Relaxed surfaces of N4TiSrKTa (P4/nmm)

Miller indices refer to the conventional cell with roughly a = 3.9 Å, c = 16.1 Å. A slab's termination, or an adsorbate's site, needn't be the most stable one. Unless it was free, the lattice is the bulk crystal's, which may come from another functional.

A (001) slab (2 K, 8 N, 2 Sr, 2 Ta and 2 Ti atoms), relaxed in r2SCAN with the first 4 atoms held:
16
Lattice="3.9306 0 0 0 3.9306 0 0 0 29.2726" pbc="T T F"
N 2.948 2.948 13.285
K 0.983 0.983 13.701
Sr 2.948 2.948 16.168
N 0.983 0.983 16.372
K 2.948 2.948 7.543
N 0.983 0.983 8.194
Ta 0.983 0.983 9.977
N 2.948 0.983 10.744
N 0.983 2.948 10.744
Ta 2.948 2.948 11.495
Ti 0.983 0.983 18.177
N 2.948 0.983 18.843
N 0.983 2.948 18.843
Ti 2.948 2.948 19.488
N 2.948 2.948 21.296
Sr 0.983 0.983 21.4
